Relaxed surfaces of InScTe3 (C2/m)

Miller indices refer to the conventional cell with roughly a = 18.6 Å, b = 4.3 Å, c = 8.4 Å, beta = 102.3°. A slab's termination, or an adsorbate's site, needn't be the most stable one. Unless it was free, the lattice is the bulk crystal's, which may come from another functional.

A (20-1) slab (4 In, 4 Sc and 12 Te atoms), relaxed in r2SCAN+rVV10 with the first 8 atoms held:
20
Lattice="4.336 0 0 2.168 11.1139 0 0 0 26.6226" pbc="T T F"
Te 2.168 1.308 11.446
Te 4.336 4.874 11.537
Te 2.168 9.084 11.67
In 2.168 6.404 12.314
In 2.168 1.129 14.308
Te 4.336 9.563 14.952
Te 4.336 2.66 15.085
Te 2.168 6.225 15.177
Te 4.341 7.679 7.935
Te 2.169 3.404 8.051
Te 2.167 11.079 8.244
In 2.174 6.067 8.615
Sc 4.336 2.339 9.751
Sc 4.336 9.95 9.872
Sc 2.168 8.698 16.751
Sc 4.335 5.194 16.872
In 2.162 1.466 18.008
Te 4.337 7.568 18.379
Te 2.167 4.129 18.572
Te 2.163 10.968 18.687

A (20-1) slab (4 In, 4 Sc and 12 Te atoms), relaxed in r2SCAN+rVV10 with the first 10 atoms held:
20
Lattice="4.336 0 0 2.168 11.1139 0 0 0 26.6226" pbc="T T F"
Te 4.341 7.679 6.685
Te 2.169 3.404 6.801
Te 2.167 11.079 6.994
In 2.174 6.067 7.365
Sc 4.336 2.339 8.501
Sc 4.336 9.95 8.622
Te 2.168 1.308 10.196
Te 4.336 4.874 10.287
Te 2.168 9.084 10.42
In 2.168 6.404 11.064
In 2.468 0.905 12.985
Te 4.182 9.432 13.719
Te 2.095 6.115 13.908
Te 4.618 2.458 13.959
Sc 1.959 8.625 15.563
Sc 4.248 5.139 15.662
In 1.465 1.459 16.573
Te 4.129 7.498 17.163
Te 2.072 4.05 17.323
Te 5.858 10.969 17.364

A (20-1) slab with CO added as an adsorbate (1 C, 8 In, 1 O, 8 Sc and 24 Te atoms), relaxed in r2SCAN+rVV10 with the first 20 atoms held:
42
Lattice="8.6719 0 0 2.168 11.1139 0 0 0 26.6226" pbc="T T F"
Te 4.341 7.679 6.685
Te 8.677 7.679 6.685
Te 2.169 3.404 6.801
Te 6.505 3.404 6.801
Te 2.167 11.079 6.994
Te 6.503 11.079 6.994
In 2.174 6.067 7.365
In 6.51 6.067 7.365
Sc 4.336 2.339 8.501
Sc 8.672 2.339 8.501
Sc 4.336 9.95 8.622
Sc 8.672 9.95 8.622
Te 2.168 1.308 10.196
Te 6.504 1.308 10.196
Te 4.336 4.874 10.287
Te 8.672 4.874 10.287
Te 2.168 9.084 10.42
Te 6.504 9.084 10.42
In 2.168 6.404 11.064
In 6.504 6.404 11.064
In 2.481 0.93 12.984
In 6.816 0.927 12.984
Te 4.178 9.459 13.715
Te 8.516 9.456 13.717
Te 2.1 6.133 13.906
Te 6.436 6.134 13.905
Te 4.632 2.48 13.959
Te 8.966 2.477 13.961
Sc 1.958 8.651 15.557
Sc 6.29 8.653 15.553
Sc 4.254 5.165 15.662
Sc 8.587 5.162 15.66
In 1.461 1.467 16.565
In 5.8 1.476 16.567
Te 8.46 7.527 17.149
Te 4.128 7.526 17.156
Te 2.079 4.061 17.306
Te 6.416 4.068 17.317
Te 5.858 10.987 17.365
Te 10.191 10.984 17.368
C 9.858 6.142 20.377
O 2.072 6.833 20.471
